Relaxed crystal structures

In2WO6 (P321), relaxed in HSE06:
{"group": "P321", "cell": {"a": 8.885, "c": 4.832}, "sites": [["In", "3e", 0.3727, 0, 0], ["In", "3f", 0.7089, 0, 0.5], ["W", "1a", 0, 0, 0], ["W", "2d", "1/3", "2/3", 0.5036], ["O", "6g", 0.1213, 0.9169, 0.7799], ["O", "6g", 0.4111, 0.5409, 0.727], ["O", "6g", 0.2392, 0.7776, 0.2802]]}

SnWO4 (Pnna), relaxed in HSE06:
{"group": "Pnna", "cell": {"a": 5.653, "b": 11.699, "c": 5.034}, "sites": [["Sn", "4c", 0.25, 0, 0.2901], ["W", "4d", 0.6651, 0.25, 0.25], ["O", "8e", 0.3694, 0.2955, 0.5026], ["O", "8e", 0.5976, 0.1055, 0.3956]]}

GeW2O8 (P212121), relaxed in HSE06:
{"group": "P2_12_12_1", "cell": {"a": 5.421, "b": 6.658, "c": 17.739}, "sites": [["W", "4a", 0.2063, 0.0751, 0.0437], ["W", "4a", 0.7135, 0.7533, 0.1291], ["Ge", "4a", 0.2131, 0.4428, 0.1867], ["O", "4a", 0.4741, 0.2695, 0.9947], ["O", "4a", 0.0162, 0.8953, 0.0916], ["O", "4a", 0.5288, 0.9337, 0.0801], ["O", "4a", 0.4474, 0.6085, 0.1606], ["O", "4a", 0.9352, 0.5588, 0.1753], ["O", "4a", 0.747, 0.5844, 0.0406], ["O", "4a", 0.2545, 0.2296, 0.1329], ["O", "4a", 0.7349, 0.9024, 0.2179]]}

WMoO6 (P21/c), relaxed in HSE06:
{"group": "P2_1/n", "cell": {"a": 7.349, "b": 7.68, "c": 7.907, "beta": 89.93}, "sites": [["W", "4e", 0.25, 0.0341, 0.2842], ["Mo", "4e", 0.2497, 0.0368, 0.7869], ["O", "4e", 0.9984, 0.01, 0.2481], ["O", "4e", -0.0007, 0.4919, 0.2493], ["O", "4e", 0.2592, 0.2614, 0.2465], ["O", "4e", 0.2404, 0.2587, 0.7652], ["O", "4e", 0.2516, 0.0087, 0.0019], ["O", "4e", 0.2516, 0.5266, 0.9974]]}

Tl2WO6 (P321), relaxed in HSE06:
{"group": "P321", "cell": {"a": 9.079, "c": 4.981}, "sites": [["Tl", "3e", 0.3823, 0, 0], ["Tl", "3f", 0.718, 0, 0.5], ["W", "1a", 0, 0, 0], ["W", "2d", "1/3", "2/3", 0.5004], ["O", "6g", 0.123, 0.924, 0.7847], ["O", "6g", 0.4029, 0.5382, 0.7208], ["O", "6g", 0.2434, 0.7764, 0.2835]]}

WO3 (Pnma), relaxed in HSE06:
{"group": "Pbnm", "cell": {"a": 3.775, "b": 16.614, "c": 3.707}, "sites": [["W", "4c", 0.0362, 0.0906, 0.25], ["O", "4c", 0.4974, 0.4413, 0.25], ["O", "4c", 0.5117, 0.0742, 0.25], ["O", "4c", 0.0209, 0.1911, 0.25]]}
